Relaxed surfaces of Sr3V2O8 (R-3m)

Miller indices refer to the conventional cell with roughly a = 5.6 Å, c = 20.1 Å. A slab's termination, or an adsorbate's site, needn't be the most stable one. Unless it was free, the lattice is the bulk crystal's, which may come from another functional.

A (01-15) slab (32 O, 12 Sr and 8 V atoms), relaxed in r2SCAN with the first 20 atoms held:
52
Lattice="5.6366 0 0 2.8183 10.5218 0 0 0 27.0949" pbc="T T F"
O 2.818 2.979 11.511
V 5.637 7.541 11.908
Sr 5.637 3.386 11.974
Sr 2.818 5.533 12.026
Sr 2.818 9.72 12
V 2.818 1.378 12.091
O 5.637 5.939 12.489
O 1.427 1.116 13.039
O 4.209 1.116 13.039
O 5.637 8.603 13.204
O 2.818 7.062 13.891
O 1.427 4.028 14.056
O 4.209 4.028 14.056
O 2.818 9.726 14.606
V 2.818 3.767 15.004
Sr 5.637 1.758 15.121
Sr 5.637 5.946 15.095
Sr 5.637 10.133 15.069
V 2.818 8.125 15.186
O 2.818 2.165 15.584
O 5.637 4.217 7.667
O 1.439 1.057 8.006
O 4.198 1.057 8.006
O 5.637 6.966 8.356
V 5.637 0.745 8.833
Sr 5.637 9.562 8.774
Sr 2.818 2.921 8.939
V 5.637 5.299 8.896
Sr 2.818 7.085 9.081
O 2.818 9.538 9.139
O 1.435 4.993 9.844
O 4.202 4.993 9.844
O 5.637 1.623 10.303
O 2.818 0.261 10.816
O 4.206 7.789 10.996
O 7.067 7.789 10.996
O 4.249 7.877 16.098
O 7.025 7.877 16.098
O 2.818 4.883 16.279
O 5.637 3.521 16.792
O 1.435 0.152 17.251
O 4.202 0.152 17.251
O 5.637 6.127 17.955
Sr 5.637 8.581 18.014
Sr 2.818 2.223 18.156
V 2.818 10.367 18.199
V 5.637 4.399 18.262
Sr 2.818 6.104 18.321
O 2.818 8.7 18.739
O 1.439 4.087 19.088
O 4.198 4.087 19.088
O 5.637 0.927 19.428

A (10-11) slab (48 O, 18 Sr and 12 V atoms), relaxed in r2SCAN with the first 28 atoms held:
78
Lattice="7.4235 0 0 -3.1437 10.4292 0 0 0 29.6274" pbc="T T F"
Sr 2.14 2.168 12.442
Sr 4.28 7.383 12.442
Sr 5.935 3.657 13.399
Sr 0.652 8.872 13.399
O 4.316 1.275 13.565
O -0.967 6.49 13.565
O -0.036 1.519 13.721
O 1.047 4.159 13.721
O 2.104 6.733 13.721
O 3.187 9.374 13.721
O 3.767 4.547 13.97
O -1.517 9.762 13.97
V 2.261 5.165 14.367
V -3.022 10.379 14.367
V 4.159 1.34 15.26
V -1.125 6.554 15.26
O 2.653 1.958 15.657
O 4.793 7.172 15.657
O 5.372 2.345 15.906
O -0.967 4.986 15.906
O 0.089 7.56 15.906
O 1.173 10.201 15.906
O 7.387 0.015 16.062
O 2.104 5.23 16.062
Sr 0.485 2.848 16.228
Sr 2.624 8.062 16.228
Sr 4.28 4.336 17.185
Sr -1.004 9.551 17.185
Sr 7.395 0.013 8.32
O 1.411 2.149 8.817
Sr -1.461 6.667 8.847
O -1.013 9.477 8.797
Sr 3.775 1.706 8.934
O 4.171 4.376 8.88
O -0.085 4.586 8.896
O 3.789 7.917 8.944
O 1.968 9.91 8.965
O 6.184 1.989 9.074
O 0.982 7.221 9.125
V 0.078 3.032 9.48
V 2.208 8.294 9.541
V 4.18 4.49 10.547
V -1.085 9.617 10.49
O -2.626 10.28 10.809
O 3.245 0.274 11.1
O 5.507 5.476 11.059
O 4.292 2.873 11.195
O 0.141 3.118 11.208
O 2.814 5.257 11.17
O -0.94 8.084 11.224
O 2.206 8.41 11.268
Sr 0.569 5.878 11.439
Sr 5.769 0.672 11.534
Sr 5.934 0.618 18.094
Sr 0.567 5.842 18.189
O 6.354 3.309 18.36
O 2.076 3.635 18.404
O 0.996 8.601 18.42
O 4.268 8.846 18.432
O 1.035 1.016 18.528
O -1.678 6.462 18.457
O 3.053 6.243 18.569
O 3.762 1.439 18.819
V 2.221 2.102 19.137
V 4.38 7.229 19.08
V 6.352 3.425 20.087
V 1.058 8.687 20.148
O 0.154 4.499 20.502
O 2.375 9.731 20.554
O 6.592 1.809 20.662
O 4.771 3.802 20.684
O 1.222 7.133 20.732
O 4.389 7.344 20.747
Sr -2.639 10.013 20.694
O 2.15 2.242 20.83
Sr 2.598 5.052 20.78
O -0.274 9.571 20.81
Sr 4.308 1.277 21.307

A (11-20) slab (32 O, 12 Sr and 8 V atoms), relaxed in r2SCAN with the first 22 atoms held:
52
Lattice="7.4235 0 0 3.1437 8.7748 0 0 0 26.637" pbc="T T F"
Sr 0 0 11.909
Sr 3.628 1.77 11.909
O 1.093 2.367 11.909
O 5.796 2.827 11.909
V 7.302 3.562 11.909
V 3.265 5.213 11.909
O 4.771 5.948 11.909
O 9.475 6.408 11.909
Sr 6.939 7.005 11.909
O 2.176 0.145 13.337
O 3.107 4.243 13.3
O 7.46 4.532 13.3
O 8.391 8.63 13.337
V 5.405 0.826 14.728
O 6.911 1.56 14.728
O 4.191 2.021 14.728
Sr 1.655 2.618 14.728
Sr 5.284 4.387 14.728
Sr 8.912 6.157 14.728
O 6.376 6.754 14.728
O 3.657 7.215 14.728
V 5.162 7.949 14.728
O 1.929 0.068 7.785
O 8.638 8.707 7.785
V 5.421 1.043 9.003
O 6.734 2.152 8.978
O 3.833 6.623 8.978
V 5.146 7.732 9.003
Sr 1.671 2.148 9.132
O 4.063 2.106 9.065
Sr 8.896 6.627 9.132
O 6.504 6.669 9.065
Sr 5.284 4.387 9.425
O 5.386 0.023 10.446
O 5.181 8.752 10.446
O 3.098 4.172 10.555
O 7.469 4.603 10.555
O 2.186 0.215 16.082
O 8.382 8.559 16.082
O 3.247 4.41 16.191
O 7.321 4.364 16.191
Sr 0 0 17.212
Sr 3.612 2.239 17.505
Sr 6.955 6.536 17.505
O 1.22 2.282 17.572
V 7.286 3.345 17.634
V 3.281 5.43 17.634
O 9.347 6.493 17.572
O 5.973 2.235 17.659
O 4.594 6.539 17.659
O 3.354 4.319 18.852
O 7.213 4.455 18.852

A (11-23) slab (32 O, 12 Sr and 8 V atoms), relaxed in r2SCAN with the first 26 atoms held:
52
Lattice="7.4235 0 0 2.1399 9.5255 0 0 0 27.323" pbc="T T F"
Sr 1.488 4.669 11.338
O 3.107 9.287 11.578
V 3.265 7.605 11.798
O 7.46 9.153 11.834
O 6.376 4.394 11.868
O 3.657 4.182 12.277
Sr 3.144 0.961 12.363
O 4.771 7.267 12.45
O 0.967 2.295 12.892
V 5.162 3.843 12.929
O 2.051 7.055 12.859
O 5.32 2.162 13.149
Sr 6.939 6.78 13.389
Sr 6.772 0.146 13.934
O 8.391 4.764 14.174
V 1.125 3.083 14.394
O 5.32 4.631 14.431
O 6.376 9.397 14.464
O 3.657 9.185 14.873
O 2.631 2.744 15.046
Sr 3.144 5.965 14.96
O 7.335 2.532 15.455
O 8.391 7.298 15.489
V 5.162 8.846 15.525
O 5.32 7.165 15.745
Sr 4.799 2.257 15.985
O 2.826 1.546 7.939
O 3.46 4.177 9.04
Sr 3.608 9.27 8.97
V 3.055 2.539 9.268
O 8.519 9.088 9.346
O 5.731 8.321 9.661
O 1.5 2.4 10.115
Sr 5.179 5.697 10.056
O 4.251 1.854 10.311
O 3.134 6.874 10.273
V 7.326 8.323 10.301
O 7.531 6.643 10.625
Sr 6.633 1.651 10.911
Sr 7.077 5.275 16.412
O 6.179 0.283 16.698
O 2.037 5.072 17.012
V 8.525 8.128 17.022
O 3.154 0.052 17.05
O 4.788 4.526 17.208
Sr 1.108 1.23 17.267
O 2.696 8.131 17.662
O 7.332 7.364 17.977
V 3.232 4.387 18.055
O 2.827 2.749 18.283
Sr 4.819 7.181 18.353
O 3.461 5.38 19.384

A (01-18) slab (40 O, 15 Sr and 10 V atoms), relaxed in r2SCAN with the first 25 atoms held:
65
Lattice="5.6366 0 0 0 14.6275 0 0 0 27.1489" pbc="T T F"
O 2.818 6.989 11.67
V 2.818 5.301 11.898
Sr 0 7.289 12.209
O 1.391 11.82 12.153
O 4.246 11.82 12.153
O 2.818 1.845 12.289
O 0 0.193 12.634
Sr 2.818 9.376 12.714
O 1.427 4.845 12.769
O 4.209 4.845 12.769
V 0 11.364 13.024
O 0 9.676 13.252
Sr 2.818 13.474 13.574
O 0 2.645 13.897
V 0 0.957 14.125
Sr 2.818 2.945 14.435
O 1.427 7.476 14.38
O 4.209 7.476 14.38
O 0 12.128 14.515
Sr 0 5.032 14.94
O 2.818 10.477 14.86
O 1.391 0.501 14.996
O 4.246 0.501 14.996
V 2.818 7.02 15.251
O 2.818 5.332 15.479
O 1.463 5.862 7.779
O 4.174 5.862 7.779
O 0 9.095 8.135
Sr 2.818 3.811 8.206
V 0 5.496 8.567
O 0 3.8 8.773
Sr 2.818 7.485 9.141
O 0 11.613 9.409
V 0 9.86 9.579
O 1.42 1.483 9.906
O 4.216 1.483 9.906
O 0 6.255 10.107
Sr 2.818 11.53 10.16
O 2.818 4.491 10.412
O 1.442 9.372 10.435
O 4.194 9.372 10.435
Sr 0 13.964 10.435
V 2.818 1.072 10.765
O 2.818 13.947 10.873
Sr 0 3.218 11.225
Sr 0 9.103 15.924
O 2.818 13.001 16.276
V 2.818 11.249 16.384
O 1.442 2.949 16.714
O 4.194 2.949 16.714
O 2.818 7.83 16.737
Sr 0 12.985 16.714
Sr 2.818 0.791 16.989
O 0 6.066 17.042
O 1.42 10.838 17.243
O 4.216 10.838 17.243
V 0 2.461 17.57
O 0 0.708 17.739
Sr 2.818 4.836 18.008
O 0 8.521 18.376
V 0 6.825 18.582
Sr 2.818 8.511 18.943
O 0 3.227 19.014
O 1.463 6.459 19.37
O 4.174 6.459 19.37

A (0001) slab (16 O, 6 Sr and 4 V atoms), relaxed in r2SCAN with the first 10 atoms held:
26
Lattice="5.6366 0 0 -2.8183 4.8814 0 0 0 27.3429" pbc="T T F"
V 0 0 11.788
O 0 1.606 12.355
O -1.427 4.078 12.355
O 1.427 4.078 12.355
Sr 2.818 1.627 12.971
Sr 0 3.254 14.372
O 1.391 0.803 14.988
O 4.246 0.803 14.988
O 2.818 3.275 14.988
V 0 0 15.555
Sr 0 0 7.838
O 2.818 0.029 8.244
O 1.434 2.426 8.244
O 4.202 2.426 8.244
V 2.818 1.627 8.844
O 0 0 10.085
Sr 0 3.254 10.238
O 2.818 1.627 10.552
O 0 3.254 16.791
Sr 2.818 1.627 17.105
O 0 0 17.258
V 0 3.254 18.499
O -1.384 2.455 19.099
O 1.384 2.455 19.099
O 0 4.852 19.099
Sr 0 0 19.505

A (10-11) slab (80 O, 30 Sr and 20 V atoms), relaxed in r2SCAN with the first 52 atoms held:
130
Lattice="7.4235 0 0 -3.1437 10.4292 0 0 0 39.1123" pbc="T T F"
V 4.159 1.34 15.26
V -1.125 6.554 15.26
O 2.653 1.958 15.657
O 4.793 7.172 15.657
O 5.372 2.345 15.906
O -0.967 4.986 15.906
O 0.089 7.56 15.906
O 1.173 10.201 15.906
O 7.387 0.015 16.062
O 2.104 5.23 16.062
Sr 0.485 2.848 16.228
Sr 2.624 8.062 16.228
Sr 4.28 4.336 17.185
Sr -1.004 9.551 17.185
Sr 5.935 0.611 18.141
Sr 0.652 5.825 18.141
O -0.967 3.443 18.308
O 1.173 8.658 18.308
O 1.047 1.113 18.464
O 2.104 3.687 18.464
O 3.187 6.328 18.464
O 4.243 8.901 18.464
O 3.767 1.501 18.713
O -1.517 6.715 18.713
V 2.261 2.118 19.11
V 4.401 7.333 19.11
V 6.299 3.508 20.002
V 1.015 8.723 20.002
O 4.793 4.126 20.399
O -0.491 9.341 20.399
O 6.456 1.94 20.648
O 0.089 4.514 20.648
O 1.173 7.154 20.648
O 2.229 9.728 20.648
O 2.104 2.183 20.805
O 4.243 7.398 20.805
Sr 2.624 5.016 20.971
Sr -2.659 10.23 20.971
Sr 4.28 1.29 21.927
Sr -1.004 6.505 21.927
Sr 0.652 2.779 22.884
Sr 2.792 7.994 22.884
O 6.456 0.397 23.05
O 1.173 5.612 23.05
O 2.104 0.64 23.206
O 3.187 3.281 23.206
O 4.243 5.855 23.206
O -2.096 8.496 23.206
O 5.907 3.669 23.455
O 0.623 8.883 23.455
V 4.401 4.287 23.852
V -0.883 9.501 23.852
Sr 7.342 0.022 8.319
O 1.34 2.136 8.716
O -1.071 9.468 8.798
O 4.119 4.364 8.91
O -0.138 4.573 8.886
Sr -1.526 6.656 8.852
O 3.733 7.908 8.917
Sr 3.702 1.684 8.973
O 1.914 9.901 8.964
O 0.933 7.209 9.111
O 6.136 1.981 9.186
V 0.064 3.024 9.479
V 2.16 8.285 9.528
V -1.155 9.588 10.492
V 4.145 4.466 10.576
O -2.687 10.272 10.791
O 3.186 0.227 11.113
O 5.524 5.369 11.096
O 4.186 2.856 11.227
O 0.257 3.157 11.192
O 2.853 5.355 11.215
O -1.034 8.033 11.194
O 2.159 8.379 11.259
Sr 0.572 5.866 11.353
Sr 5.715 0.635 11.541
Sr 4.21 7.252 12.463
Sr 2.118 2.082 12.606
Sr 5.979 3.718 13.339
Sr 0.618 8.807 13.375
O 4.312 1.238 13.555
O -0.953 6.482 13.551
O -0.144 1.513 13.675
O 3.187 9.32 13.73
O 1.058 4.095 13.774
O 2.061 6.747 13.754
O -1.495 9.875 13.914
O 3.821 4.595 14.008
V 2.266 5.161 14.369
V -3.05 10.381 14.353
V 6.294 0.466 24.744
V 1.042 5.675 24.759
O 4.739 1.032 25.105
O -0.512 6.18 25.198
O 0.079 1.531 25.338
O 1.28 4.113 25.437
O 2.229 6.736 25.382
O 3.355 9.308 25.359
O 4.248 4.388 25.557
O -1.054 9.573 25.561
Sr 4.798 7.249 25.737
Sr 2.581 1.908 25.773
Sr -0.982 3.544 26.507
Sr 1.206 8.804 26.649
Sr 2.845 4.992 27.571
Sr -2.579 10.19 27.76
O 5.707 0.272 27.897
O 0.879 2.47 27.92
O 4.374 2.77 27.885
O 3.257 7.677 27.853
O -0.974 8.023 27.918
O 3.036 0.258 28.016
O 5.374 5.399 27.999
O 0.679 5.784 28.322
V 4.415 1.16 28.537
V -0.853 6.468 28.621
V 1.072 2.602 29.633
V 3.256 7.77 29.584
O 2.424 3.646 29.926
O 4.483 8.847 30.001
Sr 4.858 3.943 30.139
O 3.502 6.154 30.149
O 1.274 1.053 30.226
O 4.441 1.263 30.203
O 1.683 8.148 30.195
O -0.937 6.588 30.315
Sr -0.482 9.4 30.26
O -0.204 3.491 30.396
Sr 1.218 5.604 30.793

A (01-15) slab (48 O, 18 Sr and 12 V atoms), relaxed in r2SCAN with the first 26 atoms held:
78
Lattice="5.6366 0 0 2.8183 10.5218 0 0 0 33.2858" pbc="T T F"
O 2.818 7.062 13.891
O 1.427 4.028 14.056
O 4.209 4.028 14.056
O 2.818 9.726 14.606
V 2.818 3.767 15.004
Sr 5.637 1.758 15.121
Sr 5.637 5.946 15.095
Sr 5.637 10.133 15.069
V 2.818 8.125 15.186
O 2.818 2.165 15.584
O 4.209 7.863 16.134
O 7.064 7.863 16.134
O 2.818 4.829 16.299
O 5.637 3.288 16.986
O 1.391 0.254 17.152
O 4.246 0.254 17.152
O 5.637 5.952 17.702
V 2.818 10.514 18.099
Sr 2.818 2.171 18.191
Sr 2.818 6.359 18.165
Sr 5.637 8.506 18.217
V 5.637 4.35 18.282
O 2.818 8.912 18.68
O 1.391 4.089 19.23
O 4.246 4.089 19.23
O 5.637 1.055 19.395
O 5.637 4.203 7.672
O 1.443 1.065 8.063
O 4.194 1.065 8.063
O 5.637 6.957 8.369
Sr 5.637 9.533 8.822
V 5.637 0.709 8.863
Sr 2.818 2.984 8.86
V 5.637 5.292 8.901
Sr 2.818 7.063 9.137
O 2.818 9.497 9.105
O 1.435 4.983 9.843
O 4.202 4.983 9.843
O 5.637 1.477 10.391
O 2.818 0.107 10.936
O 4.213 7.79 11.034
O 7.06 7.79 11.034
O 2.818 2.92 11.411
V 5.637 7.506 11.948
Sr 5.637 3.328 11.954
Sr 2.818 9.76 11.973
V 2.818 1.333 12.103
Sr 2.818 5.481 12.088
O 5.637 5.864 12.454
O 1.435 1.137 13.086
O 4.201 1.137 13.086
O 5.637 8.487 13.319
O 5.637 10.152 19.967
O 4.254 6.98 20.2
O 7.02 6.98 20.2
O 2.818 2.253 20.832
Sr 5.637 2.636 21.198
V 5.637 6.784 21.183
V 2.818 0.611 21.338
Sr 2.818 4.789 21.332
Sr 2.818 8.879 21.312
O 5.637 5.197 21.875
O 1.395 0.327 22.252
O 4.242 0.327 22.252
O 5.637 8.01 22.349
O 2.818 6.64 22.895
O 1.384 3.134 23.443
O 4.253 3.134 23.443
Sr 5.637 1.054 24.149
O 2.818 9.141 24.181
V 2.818 2.825 24.384
Sr 5.637 5.133 24.426
V 2.818 7.408 24.423
Sr 5.637 9.106 24.464
O 2.818 1.16 24.917
O 4.261 7.052 25.223
O 7.012 7.052 25.223
O 2.818 3.914 25.614
